Relaxed structures from a DFT study of Si2H6 adsorbed on Si(100)-(2×1), with one OH and one H on each dimer, and every OH on the same side of the row

They can include metastable forms and reference structures, such as a clean host or a free molecule. Learned potentials proposed many of the starting structures, and made any amorphous part.

A slab (H30O4Si58), relaxed in r2SCAN+rVV10 with the first 32 atoms held:
92
Lattice="10.8715 0 0 0 10.8715 0 0 0 32" pbc="T T F"
H 0.806 0.806 5.006
H 6.239 0.804 5
H 1.912 1.912 5.006
H 7.35 1.914 5
H 3.524 3.524 5.006
H 8.957 3.522 5
H 4.63 4.63 5.006
H 10.068 4.632 5
H 0.804 6.239 5
H 6.242 6.242 5.006
H 7.348 7.348 5.006
H 1.914 7.35 5
H 3.522 8.957 5
H 8.959 8.959 5.006
H 4.632 10.068 5
H 10.066 10.066 5.006
Si 0 0 5.928
Si 5.436 0 5.928
Si 2.718 2.718 5.928
Si 8.154 2.718 5.928
Si 0 5.436 5.928
Si 5.436 5.436 5.928
Si 2.718 8.154 5.928
Si 8.154 8.154 5.928
Si 4.077 1.359 7.287
Si 9.513 1.359 7.287
Si 1.359 4.077 7.287
Si 6.795 4.077 7.287
Si 4.077 6.795 7.287
Si 9.513 6.795 7.287
Si 1.359 9.513 7.287
Si 6.795 9.513 7.287
Si 8.13 0.022 8.642
Si 5.457 2.695 8.643
Si 10.85 2.74 8.643
Si 8.171 5.419 8.646
Si 2.697 5.46 8.641
Si 0.022 8.134 8.644
Si 5.413 8.177 8.646
Si 2.743 10.847 8.645
Si 1.361 1.356 9.919
Si 4.077 4.079 9.92
Si 6.789 6.798 9.933
Si 9.507 9.512 9.921
Si 6.787 1.349 10.077
Si 9.512 4.079 10.073
Si 1.371 6.804 10.075
Si 4.081 9.513 10.088
Si 2.731 2.705 11.235
Si 0.01 10.858 11.234
Si 5.435 5.428 11.252
Si 8.155 8.155 11.253
Si 8.151 2.708 11.458
Si 0.013 5.44 11.455
Si 2.731 8.153 11.492
Si 5.441 10.861 11.496
Si 9.576 1.28 12.697
Si 4.013 1.427 12.737
Si 1.433 4.009 12.697
Si 6.727 4.122 12.716
Si 9.469 6.863 12.709
Si 1.293 9.579 12.735
Si 4.147 6.714 12.755
Si 6.866 9.434 12.763
Si 2.18 0.541 13.913
Si 0.469 2.238 13.913
Si 7.699 5.896 13.905
Si 5.985 7.582 13.95
Si 10.371 8.653 13.941
Si 4.936 3.219 13.951
Si 3.203 4.912 13.96
Si 8.668 10.375 13.957
H 2.483 0.233 15.344
H 8.051 5.548 15.317
H 2.769 8.342 15.285
H 10.724 8.272 15.341
O 10.818 2.619 15.447
H 5.31 2.855 15.351
H 5.164 10.742 15.433
O 2.63 5.237 15.487
O 8.214 10.801 15.498
O 5.564 7.832 15.551
H 8.774 0.579 15.934
H 0.499 3.237 15.937
H 3.117 5.878 16.017
H 6.295 8.024 16.146
Si 3.001 8.777 16.689
Si 4.684 10.402 16.796
H 1.707 9.274 17.229
H 4.194 0.775 17.446
H 3.367 7.562 17.475
H 5.834 9.896 17.594

A slab (H30O4Si58), relaxed in r2SCAN+rVV10 with the first 32 atoms held:
92
Lattice="10.8715 0 0 0 10.8715 0 0 0 32" pbc="T T F"
H 0.806 0.806 5.006
H 6.239 0.804 5
H 1.912 1.912 5.006
H 7.35 1.914 5
H 3.524 3.524 5.006
H 8.957 3.522 5
H 4.63 4.63 5.006
H 10.068 4.632 5
H 0.804 6.239 5
H 6.242 6.242 5.006
H 7.348 7.348 5.006
H 1.914 7.35 5
H 3.522 8.957 5
H 8.959 8.959 5.006
H 4.632 10.068 5
H 10.066 10.066 5.006
Si 0 0 5.928
Si 5.436 0 5.928
Si 2.718 2.718 5.928
Si 8.154 2.718 5.928
Si 0 5.436 5.928
Si 5.436 5.436 5.928
Si 2.718 8.154 5.928
Si 8.154 8.154 5.928
Si 4.077 1.359 7.287
Si 9.513 1.359 7.287
Si 1.359 4.077 7.287
Si 6.795 4.077 7.287
Si 4.077 6.795 7.287
Si 9.513 6.795 7.287
Si 1.359 9.513 7.287
Si 6.795 9.513 7.287
Si 8.131 0.02 8.643
Si 5.454 2.694 8.645
Si 10.85 2.744 8.643
Si 8.178 5.418 8.644
Si 2.693 5.458 8.643
Si 0.019 8.129 8.645
Si 5.415 8.177 8.643
Si 2.742 10.853 8.644
Si 1.363 1.368 9.921
Si 4.066 4.072 9.922
Si 6.8 6.801 9.924
Si 9.506 9.506 9.924
Si 6.791 1.353 10.077
Si 9.52 4.085 10.079
Si 1.357 6.792 10.082
Si 4.08 9.515 10.078
Si 5.447 5.42 11.221
Si 0.016 10.857 11.22
Si 2.715 2.717 11.263
Si 8.156 8.15 11.264
Si 8.161 2.715 11.455
Si 0.01 5.433 11.495
Si 2.723 8.151 11.469
Si 5.44 10.864 11.486
Si 9.589 1.278 12.681
Si 4.012 1.422 12.733
Si 6.732 4.132 12.703
Si 4.153 6.709 12.695
Si 9.454 6.863 12.746
Si 1.3 9.582 12.717
Si 1.427 4.005 12.769
Si 6.858 9.438 12.758
Si 2.215 0.5 13.942
Si 0.477 2.188 13.949
Si 4.951 3.212 13.933
Si 7.648 5.92 13.921
Si 5.922 7.616 13.949
Si 10.369 8.683 13.929
Si 8.658 10.393 13.945
Si 3.249 4.93 13.954
H 2.573 0.123 15.344
H 5.33 2.856 15.334
H 7.985 5.498 15.314
H 10.76 8.371 15.337
H 10.778 5.641 15.421
O 10.742 2.487 15.473
O 2.825 5.357 15.507
O 5.346 7.92 15.484
O 8.204 10.843 15.479
H 8.753 0.65 15.887
H 3.381 6.032 15.913
H 0.373 3.079 16.043
H 5.95 8.371 16.082
H 8.302 7.921 16.655
Si 10.843 5.984 16.863
H 1.081 6.931 17.123
H 0.24 4.728 17.622
Si 8.839 6.932 17.63
H 7.794 5.906 17.878
H 9.098 7.65 18.907

A slab (H30O4Si58), relaxed in r2SCAN+rVV10 with the first 32 atoms held:
92
Lattice="10.8715 0 0 0 10.8715 0 0 0 32" pbc="T T F"
H 0.806 0.806 5.006
H 6.239 0.804 5
H 1.912 1.912 5.006
H 7.35 1.914 5
H 3.524 3.524 5.006
H 8.957 3.522 5
H 4.63 4.63 5.006
H 10.068 4.632 5
H 0.804 6.239 5
H 6.242 6.242 5.006
H 7.348 7.348 5.006
H 1.914 7.35 5
H 3.522 8.957 5
H 8.959 8.959 5.006
H 4.632 10.068 5
H 10.066 10.066 5.006
Si 0 0 5.928
Si 5.436 0 5.928
Si 2.718 2.718 5.928
Si 8.154 2.718 5.928
Si 0 5.436 5.928
Si 5.436 5.436 5.928
Si 2.718 8.154 5.928
Si 8.154 8.154 5.928
Si 4.077 1.359 7.287
Si 9.513 1.359 7.287
Si 1.359 4.077 7.287
Si 6.795 4.077 7.287
Si 4.077 6.795 7.287
Si 9.513 6.795 7.287
Si 1.359 9.513 7.287
Si 6.795 9.513 7.287
Si 8.13 0.023 8.646
Si 5.457 2.692 8.645
Si 10.848 2.74 8.642
Si 8.179 5.414 8.643
Si 2.696 5.456 8.643
Si 0.017 8.132 8.645
Si 5.415 8.178 8.641
Si 2.741 10.856 8.645
Si 1.357 1.365 9.925
Si 4.072 4.069 9.923
Si 6.799 6.799 9.917
Si 9.505 9.512 9.928
Si 6.795 1.358 10.086
Si 9.508 4.069 10.079
Si 1.356 6.79 10.075
Si 4.09 9.526 10.074
Si 5.458 5.416 11.221
Si 0.006 10.865 11.238
Si 2.715 2.717 11.258
Si 8.148 8.152 11.256
Si 2.732 8.157 11.445
Si 5.447 0.002 11.498
Si 8.158 2.706 11.487
Si 0.001 5.418 11.472
Si 9.592 1.277 12.735
Si 4.009 1.432 12.742
Si 6.729 4.14 12.735
Si 4.159 6.722 12.666
Si 9.444 6.842 12.714
Si 1.315 9.573 12.701
Si 1.417 4.005 12.752
Si 6.865 9.439 12.769
Si 2.225 0.48 13.943
Si 4.895 3.265 13.924
Si 3.203 4.987 13.931
Si 7.651 5.938 13.942
Si 5.911 7.625 13.949
Si 10.416 8.615 13.903
Si 8.715 10.315 13.944
Si 0.521 2.181 13.973
H 5.545 0.188 15.236
H 2.574 0.092 15.341
H 5.214 2.95 15.35
H 8.024 5.575 15.344
H 10.772 8.267 15.313
H 7.891 2.644 15.527
O 2.759 5.472 15.454
O 5.302 7.919 15.471
O 8.333 10.607 15.549
O 0.168 2.448 15.574
H 10.546 3.242 15.796
H 3.326 6.142 15.852
H 5.793 8.525 16.038
H 9.083 10.839 16.107
Si 5.727 0.584 16.658
Si 7.357 2.252 16.86
H 4.412 1.042 17.178
H 6.109 10.235 17.424
H 6.817 3.473 17.514
H 8.504 1.77 17.68

A slab (H30O4Si58), relaxed in r2SCAN+rVV10 with the first 32 atoms held:
92
Lattice="10.8715 0 0 0 10.8715 0 0 0 32" pbc="T T F"
H 0.806 0.806 5.006
H 6.239 0.804 5
H 1.912 1.912 5.006
H 7.35 1.914 5
H 3.524 3.524 5.006
H 8.957 3.522 5
H 4.63 4.63 5.006
H 10.068 4.632 5
H 0.804 6.239 5
H 6.242 6.242 5.006
H 7.348 7.348 5.006
H 1.914 7.35 5
H 3.522 8.957 5
H 8.959 8.959 5.006
H 4.632 10.068 5
H 10.066 10.066 5.006
Si 0 0 5.928
Si 5.436 0 5.928
Si 2.718 2.718 5.928
Si 8.154 2.718 5.928
Si 0 5.436 5.928
Si 5.436 5.436 5.928
Si 2.718 8.154 5.928
Si 8.154 8.154 5.928
Si 4.077 1.359 7.287
Si 9.513 1.359 7.287
Si 1.359 4.077 7.287
Si 6.795 4.077 7.287
Si 4.077 6.795 7.287
Si 9.513 6.795 7.287
Si 1.359 9.513 7.287
Si 6.795 9.513 7.287
Si 8.133 0.025 8.645
Si 5.466 2.7 8.642
Si 10.847 2.739 8.644
Si 8.171 5.408 8.643
Si 2.696 5.46 8.643
Si 0.023 8.142 8.645
Si 5.412 8.175 8.643
Si 2.732 10.847 8.644
Si 1.344 1.348 9.926
Si 4.088 4.084 9.915
Si 6.785 6.785 9.92
Si 9.52 9.528 9.93
Si 6.805 1.369 10.083
Si 9.505 4.067 10.081
Si 1.361 6.803 10.075
Si 4.072 9.511 10.076
Si 2.749 2.689 11.204
Si 8.175 8.128 11.212
Si 10.857 0.016 11.288
Si 5.431 5.436 11.264
Si 5.439 0.002 11.456
Si 8.163 2.712 11.51
Si -0.001 5.434 11.453
Si 2.719 8.153 11.486
Si 1.444 3.987 12.639
Si 4.019 1.419 12.722
Si 6.727 4.148 12.743
Si 9.45 6.85 12.719
Si 6.867 9.422 12.655
Si 1.294 9.583 12.738
Si 9.57 1.296 12.824
Si 4.135 6.728 12.763
Si 2.229 0.502 13.945
Si 0.555 2.249 13.949
Si 4.929 3.217 13.941
Si 3.186 4.895 13.923
Si 7.644 5.956 13.937
Si 5.945 7.678 13.94
Si 10.375 8.639 13.934
Si 8.617 10.299 13.948
H 2.603 0.149 15.348
H 5.27 2.851 15.349
H 8.008 5.619 15.344
H 10.723 8.269 15.341
O 2.534 5.166 15.441
H 8.285 2.705 15.538
O 0.254 2.818 15.491
O 5.515 8.159 15.471
O 7.98 10.48 15.482
H 0.831 3.547 15.758
H 6.082 8.844 15.844
H 3.07 5.665 16.065
H 8.637 10.666 16.165
H 10.32 0.296 16.869
Si 8.547 2.954 16.978
H 9.13 4.306 17.157
H 7.242 2.917 17.693
Si 10.015 1.362 17.873
H 0.431 1.957 18.301
H 9.414 0.664 19.042

A slab (H30O4Si58), relaxed in r2SCAN+rVV10 with the first 32 atoms held:
92
Lattice="10.8715 0 0 0 10.8715 0 0 0 32" pbc="T T F"
H 0.806 0.806 5.006
H 6.239 0.804 5
H 1.912 1.912 5.006
H 7.35 1.914 5
H 3.524 3.524 5.006
H 8.957 3.522 5
H 4.63 4.63 5.006
H 10.068 4.632 5
H 0.804 6.239 5
H 6.242 6.242 5.006
H 7.348 7.348 5.006
H 1.914 7.35 5
H 3.522 8.957 5
H 8.959 8.959 5.006
H 4.632 10.068 5
H 10.066 10.066 5.006
Si 0 0 5.928
Si 5.436 0 5.928
Si 2.718 2.718 5.928
Si 8.154 2.718 5.928
Si 0 5.436 5.928
Si 5.436 5.436 5.928
Si 2.718 8.154 5.928
Si 8.154 8.154 5.928
Si 4.077 1.359 7.287
Si 9.513 1.359 7.287
Si 1.359 4.077 7.287
Si 6.795 4.077 7.287
Si 4.077 6.795 7.287
Si 9.513 6.795 7.287
Si 1.359 9.513 7.287
Si 6.795 9.513 7.287
Si 8.132 0.023 8.646
Si 5.464 2.696 8.642
Si 10.849 2.738 8.645
Si 8.178 5.408 8.642
Si 2.696 5.46 8.644
Si 0.024 8.133 8.643
Si 5.411 8.178 8.642
Si 2.731 10.854 8.646
Si 1.348 1.359 9.936
Si 4.085 4.081 9.915
Si 6.793 6.79 9.91
Si 9.517 9.516 9.921
Si 6.799 1.364 10.085
Si 9.511 4.067 10.083
Si 1.36 6.796 10.081
Si 4.073 9.518 10.075
Si 2.737 2.714 11.229
Si 5.446 5.431 11.24
Si 8.166 8.134 11.219
Si 10.856 0.001 11.267
Si 5.432 0.004 11.47
Si 8.161 2.71 11.499
Si 0.004 5.424 11.471
Si 2.72 8.161 11.477
Si 4.011 1.436 12.733
Si 1.447 3.998 12.704
Si 6.727 4.146 12.733
Si 4.151 6.728 12.717
Si 9.444 6.848 12.714
Si 6.869 9.43 12.679
Si 1.289 9.583 12.736
Si 9.565 1.271 12.783
Si 4.93 3.233 13.948
Si 3.213 4.946 13.942
Si 7.646 5.948 13.936
Si 5.939 7.665 13.931
Si 10.371 8.632 13.925
Si 2.214 0.51 13.95
Si 0.515 2.224 13.95
Si 8.626 10.306 13.973
H 5.295 2.865 15.349
H 8.01 5.593 15.342
H 10.731 8.226 15.318
H 2.59 0.15 15.351
O 2.692 5.369 15.464
O 5.458 8.109 15.462
O 8.058 10.518 15.516
H 3.24 6.004 15.935
H 6.013 8.781 15.875
H 10.479 4.468 16.044
Si 0.093 3.066 16.094
H 8.756 10.519 16.198
H 9.908 2.278 16.803
H 1.315 2.991 16.937
H 1.624 9.208 17.239
O 10.259 10.53 17.195
H 10.459 0.597 17.296
H 10.444 8.173 18.024
Si 0.353 9.425 17.97
H 0.659 9.909 19.339

A slab (H30O4Si58), relaxed in r2SCAN+rVV10 with the first 32 atoms held:
92
Lattice="10.8715 0 0 0 10.8715 0 0 0 32" pbc="T T F"
H 0.806 0.806 5.006
H 6.239 0.804 5
H 1.912 1.912 5.006
H 7.35 1.914 5
H 3.524 3.524 5.006
H 8.957 3.522 5
H 4.63 4.63 5.006
H 10.068 4.632 5
H 0.804 6.239 5
H 6.242 6.242 5.006
H 7.348 7.348 5.006
H 1.914 7.35 5
H 3.522 8.957 5
H 8.959 8.959 5.006
H 4.632 10.068 5
H 10.066 10.066 5.006
Si 0 0 5.928
Si 5.436 0 5.928
Si 2.718 2.718 5.928
Si 8.154 2.718 5.928
Si 0 5.436 5.928
Si 5.436 5.436 5.928
Si 2.718 8.154 5.928
Si 8.154 8.154 5.928
Si 4.077 1.359 7.287
Si 9.513 1.359 7.287
Si 1.359 4.077 7.287
Si 6.795 4.077 7.287
Si 4.077 6.795 7.287
Si 9.513 6.795 7.287
Si 1.359 9.513 7.287
Si 6.795 9.513 7.287
Si 8.131 0.019 8.645
Si 5.46 2.692 8.643
Si 10.849 2.744 8.645
Si 8.181 5.413 8.642
Si 2.693 5.458 8.643
Si 0.021 8.128 8.643
Si 5.416 8.178 8.644
Si 2.735 10.858 8.645
Si 1.354 1.369 9.931
Si 4.073 4.072 9.914
Si 6.805 6.796 9.916
Si 9.506 9.502 9.922
Si 6.799 1.359 10.082
Si 9.517 4.081 10.086
Si 1.353 6.789 10.083
Si 4.077 9.521 10.072
Si 5.455 5.417 11.213
Si 10.865 10.863 11.231
Si 2.72 2.726 11.255
Si 8.168 8.132 11.257
Si 5.436 0.001 11.478
Si 8.165 2.713 11.48
Si 0.001 5.433 11.501
Si 2.716 8.16 11.459
Si 9.586 1.274 12.726
Si 4.011 1.435 12.733
Si 6.732 4.144 12.717
Si 4.159 6.721 12.668
Si 6.858 9.431 12.72
Si 1.288 9.585 12.71
Si 1.431 4.008 12.758
Si 9.454 6.857 12.768
Si 2.215 0.499 13.933
Si 4.945 3.227 13.943
Si 3.25 4.953 13.921
Si 7.643 5.929 13.946
Si 5.92 7.63 13.931
Si 10.377 8.676 13.941
Si 8.636 10.355 13.95
Si 0.507 2.199 13.959
H 2.58 0.115 15.331
H 5.311 2.875 15.348
H 7.95 5.528 15.349
H 10.786 8.386 15.346
O 2.8 5.461 15.462
O 5.329 7.97 15.453
O 8.066 10.684 15.478
H 1.056 5.543 15.725
O 0.084 5.542 15.825
H 3.363 6.145 15.844
H 5.873 8.544 16.001
H 8.695 0.216 16.087
Si 10.653 2.456 16.164
H 9.356 3.171 16.263
H 10.396 1.051 16.63
H 9.222 7.071 16.919
H 0.784 3.025 17.096
Si 10.402 6.225 17.216
H 0.588 7.067 17.836
H 9.988 5.183 18.189
